Relaxed structures: P4132 Mo3Al2C(100) on Fm-3m TiN(100)

1 cell of Mo3Al2C(100) on 5 of TiN(100), with [001] along [01-3]; the film is strained by −2.2% and −2.2% in the plane and +2.8% along its normal. The learned potential PET-MAD placed the film on the substrate, for up to three pairs of terminations. DFT then relaxed up to 6 Å on each side of the interface, with the rest of the substrate held and the rest of the film rigid, and the same atoms of each slab alone.

The strained slab of P4132 Mo3Al2C(100) alone (14 Al, 7 C and 21 Mo atoms), relaxed in r2SCAN+rVV10:
42
Lattice="2.9929 5.9858 0 -5.9858 2.9929 0 0 0 25.6" pbc="T T F"
Al -1.517 1.383 7.105
Mo -1.141 7.42 7.06
Mo -4.944 4.024 7.192
C -4.371 5.91 7.392
Al -2.338 5.12 7.582
Mo 2.28 4.678 7.904
Mo -0.159 3.286 8.522
C -4.92 2.57 8.555
Al 0.037 5.961 8.828
Mo -2.93 2.876 9.029
Mo -0.196 0.831 9.737
Al -3.886 5.397 9.704
C -1.196 2.616 10.235
Mo -2.008 7.277 10.186
Al 1.28 4.662 10.621
Mo -1.481 4.624 10.783
Mo -2.456 1.335 11.403
Al -4.047 3.6 11.55
Mo 0.023 2.52 12.007
C -1.258 6.394 11.993
Al 2.665 5.811 12.421
Mo -3.266 6.065 12.537
Mo 0.03 5.127 13.184
Al -2.211 3.53 13.312
C 0.982 3.331 13.761
Mo -1.158 7.591 13.764
Al -1.47 1.259 14.147
Mo -4.7 4.307 14.273
Mo 2.221 4.629 14.92
Al -2.191 5.344 15.083
C -4.949 2.615 15.494
Mo -0.267 3.392 15.509
Al 0.134 6.038 15.905
Mo -2.889 2.841 15.974
Mo -0.268 0.905 16.656
Al -4.009 5.421 16.949
Mo -2 7.244 17.04
C -1.152 2.656 17.369
Mo -1.445 4.608 17.681
Al 1.398 4.863 17.846
Mo -2.609 1.409 18.183
Al -4.255 3.392 18.539

The interface (14 Al, 7 C, 21 Mo, 30 N and 30 Ti atoms), relaxed in r2SCAN+rVV10:
102
Lattice="2.9929 5.9858 0 -5.9858 2.9929 0 0 0 38.4" pbc="T T F"
N -5.984 2.993 7.336
N -2.991 2.993 7.336
N 0.001 2.993 7.336
N -2.991 5.985 7.336
N 0.001 5.985 7.336
Ti -1.496 1.494 7.519
Ti -4.489 4.487 7.519
Ti -1.496 4.487 7.519
Ti 1.497 4.487 7.519
Ti -1.496 7.48 7.519
N -1.497 1.495 9.499
Ti -2.995 2.991 9.52
Ti -0.002 2.991 9.52
N -4.49 4.488 9.499
N -1.497 4.488 9.499
N 1.496 4.488 9.499
Ti -2.995 5.984 9.52
Ti -0.002 5.984 9.52
Ti 2.991 5.984 9.52
N -1.497 7.481 9.499
Ti -1.499 1.496 11.6
N -2.993 2.992 11.629
N 0 2.992 11.629
Ti -4.492 4.489 11.6
Ti -1.499 4.489 11.6
Ti 1.494 4.489 11.6
N -2.993 5.984 11.629
N 0 5.985 11.629
N 2.992 5.984 11.629
Ti -1.499 7.482 11.6
Ti -0.003 0.014 13.734
N -1.502 1.498 13.704
Ti -2.984 2.988 13.711
Ti -0.012 3.002 13.739
N -4.493 4.492 13.718
N -1.499 4.495 13.707
N 1.492 4.497 13.741
Ti -2.995 5.987 13.745
Ti -0.003 5.992 13.722
N -1.498 7.49 13.734
Ti -1.518 1.526 15.808
Ti -4.479 4.487 15.842
Ti -1.518 4.501 15.814
N -0.013 0.006 15.862
N -2.997 3.011 15.873
N -0.004 3.005 15.856
Ti 1.473 4.502 15.9
N -3.004 6.007 15.852
N -0.005 5.991 15.883
Ti -1.478 7.507 15.874
N -1.518 1.486 17.844
Ti -0.066 0.072 17.938
Ti -0.077 3.052 17.948
N -4.51 4.506 17.895
N -1.491 4.518 17.891
Ti -2.967 5.932 17.911
N -1.512 7.519 17.883
N 1.479 4.492 18.022
Ti -0.01 6.014 18.076
Ti -2.897 2.984 18.209
Al -4.644 4.558 19.865
Mo -1.671 7.694 19.914
Mo 1.612 4.295 20.122
C -2.693 2.121 20.21
Al -2.235 5.186 20.588
Mo -0.919 2.793 20.864
Mo 0.229 6.304 21.385
Al -0.115 0.327 21.524
C 0.408 4.27 21.878
Mo -3.417 2.996 22.089
Al -2.384 7.02 22.434
Mo -4.643 5.481 22.509
Mo -1.271 4.494 23.18
Al -1.256 1.734 23.309
C -3.348 4.285 23.747
Mo 1.343 5.045 23.742
Al -0.536 7.001 24.145
Mo -5.156 3.257 24.272
Mo -3.084 5.974 24.966
Al 0.149 2.926 25.063
Mo -2.548 3.287 25.494
C -3.4 7.991 25.499
Al -0.609 5.195 25.921
Mo -1.354 0.815 26.026
Mo -1.646 7.73 26.672
Al -4.689 4.501 26.817
C -2.591 2.015 27.232
Mo 1.646 4.206 27.261
Al -2.44 5.266 27.655
Mo -0.81 3.05 27.777
Mo 0.074 6.246 28.378
Al -0.128 0.398 28.552
Mo -3.404 2.944 28.933
C 0.32 4.183 29.083
Al -2.35 7.066 29.416
Mo -4.499 5.455 29.551
Mo -1.554 4.621 30.13
Mo 1.439 5.156 30.401
Al -1.097 1.909 30.475
C -3.38 4.138 30.788
Mo -5.043 3.162 31.07
Al -0.476 6.921 31.147

The strained slab of P4132 Mo3Al2C(100) alone (14 Al, 7 C and 21 Mo atoms), relaxed in r2SCAN+rVV10:
42
Lattice="2.9929 5.9858 0 -5.9858 2.9929 0 0 0 25.6" pbc="T T F"
Al -4.709 4.691 7.034
Mo -1.665 7.897 7.182
C -2.746 2.109 7.504
Al -2.197 5.279 7.804
Mo 1.808 4.225 7.891
Mo -0.997 2.81 8.165
Mo 0.227 6.354 8.715
Al -0.09 0.419 8.831
C 0.24 4.298 9.164
Mo -3.422 3.066 9.318
Al -2.31 7.072 9.708
Mo -4.643 5.519 9.829
Mo -1.271 4.535 10.532
Al -1.255 1.772 10.624
C -3.344 4.307 11.033
Mo 1.388 5.066 10.998
Al -0.525 7.029 11.458
Mo -5.141 3.29 11.579
Mo -3.106 6.001 12.263
Al 0.147 2.96 12.38
Mo -2.555 3.313 12.8
C -3.406 8.018 12.806
Al -0.616 5.221 13.227
Mo -1.36 0.841 13.332
Mo -1.652 7.756 13.979
Al -4.696 4.527 14.124
C -2.598 2.042 14.538
Mo 1.639 4.232 14.567
Al -2.447 5.293 14.961
Mo -0.816 3.076 15.083
Mo 0.068 6.272 15.685
Al -0.135 0.424 15.859
Mo -3.411 2.97 16.239
C 0.313 4.209 16.389
Al -2.357 7.093 16.723
Mo -4.505 5.481 16.857
Mo -1.56 4.647 17.437
Mo 1.432 5.182 17.707
Al -1.104 1.936 17.781
C -3.387 4.164 18.094
Mo -5.05 3.188 18.376
Al -0.483 6.947 18.454

The interface (14 Al, 7 C, 21 Mo, 30 N and 30 Ti atoms), relaxed in r2SCAN+rVV10:
102
Lattice="2.9929 5.9858 0 -5.9858 2.9929 0 0 0 38.4" pbc="T T F"
N -5.984 2.993 7.227
N -2.991 2.993 7.227
N 0.001 2.993 7.227
N -2.991 5.985 7.227
N 0.001 5.985 7.227
Ti -1.496 1.494 7.409
Ti -4.489 4.487 7.409
Ti -1.496 4.487 7.409
Ti 1.497 4.487 7.409
Ti -1.496 7.48 7.409
N -1.497 1.495 9.39
Ti -2.995 2.991 9.41
Ti -0.002 2.991 9.41
N -4.49 4.488 9.39
N -1.497 4.488 9.39
N 1.496 4.488 9.39
Ti -2.995 5.984 9.41
Ti -0.002 5.984 9.41
Ti 2.991 5.984 9.41
N -1.497 7.481 9.39
Ti -1.499 1.496 11.49
N -2.993 2.992 11.52
N 0 2.992 11.52
Ti -4.492 4.489 11.49
Ti -1.499 4.489 11.49
Ti 1.494 4.489 11.49
N -2.993 5.984 11.52
N 0 5.985 11.52
N 2.992 5.984 11.52
Ti -1.499 7.482 11.49
Ti -0.002 0.002 13.617
N -1.497 1.497 13.583
Ti -2.992 2.998 13.629
Ti 0.006 2.992 13.629
N -4.487 4.49 13.61
N -1.5 4.495 13.605
N 1.494 4.49 13.619
Ti -3.005 5.988 13.625
Ti -0.002 5.979 13.617
N -1.5 7.479 13.612
Ti -1.48 1.516 15.679
N -2.997 2.99 15.726
Ti -4.485 4.491 15.747
Ti -1.52 4.489 15.725
N -0.001 5.988 15.708
N 2.993 5.984 15.728
N 0.006 3.002 15.767
Ti 1.497 4.493 15.752
N -3.001 5.987 15.754
Ti -1.498 7.472 15.751
Ti 0.053 6.015 17.738
Ti -0.031 0.044 17.78
N -1.486 1.518 17.768
Ti -2.926 2.944 17.766
Ti 0.007 2.974 17.824
N -1.506 4.479 17.811
N -1.499 7.464 17.788
N -4.478 4.468 17.881
N 1.488 4.537 17.943
Ti -3.089 6.038 17.88
Al -1.427 4.61 19.73
Mo -1.282 7.326 19.828
Al -4.584 4.069 19.866
Mo 1.358 5.136 20.131
C 0.647 6.939 20.764
Mo -3.255 5.946 21.096
Al 0.006 3.017 21.217
Mo -2.759 2.934 21.41
Al -2.361 8.278 22.043
Mo -0.642 5.897 22.171
C -2.437 4.786 22.564
Mo -1.293 1.02 22.67
Al 1.393 4.316 23.007
Mo -4.488 4.535 23.165
Al -3.538 2.019 23.933
Mo -1.262 3.616 23.85
Mo -2.46 6.099 24.314
C -0.276 1.815 24.362
Al 0.264 5.737 24.803
Mo -2.956 8.78 24.93
Mo 0.969 3.045 25.604
Al -3.413 3.816 25.722
Mo -1.501 1.887 26.139
C -3.225 6.984 26.134
Al -1.152 4.577 26.548
Mo -1.223 7.33 26.664
Mo 1.509 5.24 27.302
Al -5.225 3.889 27.467
C 0.493 7.06 27.825
Mo -3.302 5.798 27.931
Al 0.036 3.193 28.311
Mo -2.75 3.118 28.431
Mo -0.695 5.807 29.063
Al -2.288 8.074 29.242
Mo -1.178 1.027 29.446
C -2.501 4.764 29.651
Al 1.33 4.445 30.177
Mo -4.609 4.625 30.269
Mo -1.218 3.462 30.756
Al -3.348 1.801 31.011
Mo -2.509 6.153 31.019
C -0.347 1.781 31.233

The strained slab of P4132 Mo3Al2C(100) alone (14 Al, 7 C and 21 Mo atoms), relaxed in r2SCAN+rVV10:
42
Lattice="2.9929 5.9858 0 -5.9858 2.9929 0 0 0 25.6" pbc="T T F"
Al -1.602 4.579 6.921
Mo -1.341 7.136 7.306
Al -4.993 3.849 7.641
Mo 1.559 5.324 7.83
C 0.612 7.101 8.003
Al -0.039 3.187 8.514
Mo -3.327 5.942 8.468
Mo -2.763 2.964 8.87
Mo -0.663 6.008 9.471
Al -2.323 8.147 9.615
Mo -1.175 1.06 9.86
C -2.413 4.83 9.909
Al 1.353 4.33 10.411
Mo -4.504 4.53 10.57
Mo -1.281 3.656 11.218
Al -3.479 2.034 11.36
C -0.319 1.834 11.712
Mo -2.464 6.144 11.674
Al 0.255 5.754 12.184
Mo -2.984 8.806 12.301
Mo 0.95 3.07 12.99
Al -3.432 3.841 13.108
Mo -1.52 1.912 13.525
C -3.244 7.009 13.521
Al -1.171 4.602 13.935
Mo -1.241 7.355 14.051
Mo 1.491 5.265 14.689
Al -5.244 3.914 14.854
C 0.474 7.085 15.211
Mo -3.32 5.823 15.318
Al 0.017 3.218 15.698
Mo -2.768 3.143 15.818
Mo -0.714 5.832 16.45
Al -2.307 8.099 16.628
Mo -1.197 1.052 16.832
C -2.52 4.789 17.038
Al 1.312 4.47 17.564
Mo -4.628 4.651 17.656
Mo -1.236 3.487 18.142
Al -3.367 1.826 18.397
Mo -2.528 6.178 18.406
C -0.365 1.806 18.619
